Relaxed point defects in Cd4SeS3 (Pmn21)

Each is one defect in a periodic cell, named by the atoms that it adds and removes. Nearby atoms may have rearranged, and its site needn't be the most stable one. Unless it was free, the lattice is the bulk crystal's, which may come from another functional.

One interstitial K atom (Cd48KS36Se12, charge +1), relaxed in r2SCAN:
97
Lattice="8.4139 7.2862 -6.8428 -8.4139 7.2862 -6.8428 0 14.5725 6.8428" pbc="T T T"
Cd -0.033 13.368 -10.356
Cd 0.012 20.519 -10.406
S -2.098 12.15 -9.523
Se -0.009 15.852 -9.5
Se 0.044 23.016 -9.532
S 2.125 12.351 -9.416
Cd -4.187 8.6 -6.96
Cd 4.216 8.583 -6.987
Cd -6.335 12.105 -6.987
Cd -2.032 12.12 -6.973
Cd 6.38 12.115 -6.977
Cd -4.202 15.847 -6.982
Cd 4.224 15.873 -6.959
Cd -2.077 19.352 -7.005
Cd 2.08 19.351 -6.986
Cd 2.077 12.141 -6.866
Cd 0.009 15.766 -6.853
Cd -0.056 23.072 -6.911
Cd 0.017 8.472 -6.845
S -6.304 9.726 -6.101
S -2.068 9.728 -6.114
S 2.115 9.722 -6.114
S 6.315 9.722 -6.123
Se -4.191 13.361 -6.094
S 0.002 13.351 -6.079
Se 4.252 13.389 -6.068
S -2.099 16.988 -6.095
S 2.112 16.992 -6.079
S -0.045 20.577 -6.068
S -2.104 24.284 -6.06
S 2.103 24.359 -6.08
S 0.03 27.932 -6.057
K 2.123 21.853 -4.633
Cd 0.029 5.987 -3.559
Cd -6.237 9.745 -3.559
Cd 2.171 9.742 -3.563
Cd -2.104 9.762 -3.569
Cd 6.239 9.769 -3.577
Cd -6.241 17.031 -3.573
Cd -2.166 16.951 -3.561
Cd 6.298 16.952 -3.573
Cd 4.218 6.105 -3.455
Cd 0.041 13.302 -3.539
Cd 2.169 17.063 -3.537
Cd -4.235 20.703 -3.46
Cd -2.138 24.318 -3.508
Cd -4.132 6.173 -3.403
Cd -4.192 13.349 -3.442
Cd 4.207 13.411 -3.42
Cd -0.245 20.414 -3.41
Cd 2.144 24.633 -3.429
Cd 4.498 20.527 -3.309
S -2.085 4.846 -2.683
S 2.133 4.858 -2.691
Se 0.027 8.479 -2.684
S 4.218 8.525 -2.686
S -4.164 8.589 -2.656
S -6.289 12.129 -2.67
S -2.067 12.147 -2.705
S 2.133 12.132 -2.689
S 6.299 12.148 -2.691
S -4.222 15.77 -2.666
Se 0.024 15.793 -2.66
S 4.215 15.838 -2.664
S -6.282 19.41 -2.679
S 2.133 19.475 -2.703
S -4.203 23.108 -2.667
Se 0.027 23.052 -2.665
S 4.168 23.078 -2.705
S -2.266 19.316 -2.581
S 6.497 19.306 -2.593
Cd -1.928 12.04 -0.185
Cd 2.092 12.099 -0.144
Cd -4.152 15.867 -0.142
Cd 4.207 15.873 -0.119
Cd 2.076 19.39 -0.145
Cd -6.344 19.456 -0.145
Cd 0.01 1.204 -0.011
Cd 0.034 8.44 -0.031
Cd 0.015 15.759 -0.009
Cd -2.063 19.387 -0.023
Cd 6.41 19.394 -0.034
S 0.026 6.025 0.74
S -2.054 9.688 0.739
S 2.112 9.713 0.729
Se -4.066 13.291 0.749
S 0.047 13.33 0.736
Se 4.227 13.375 0.741
S 2.104 17.014 0.743
S 0.024 20.612 0.73
Se 4.223 20.659 0.728
S -2.078 16.983 0.784
Se -4.198 20.685 0.79
Cd 0.068 13.297 3.272
Cd -2.161 17.014 3.331
Cd 2.158 17.047 3.289
Se 0.011 15.775 4.178
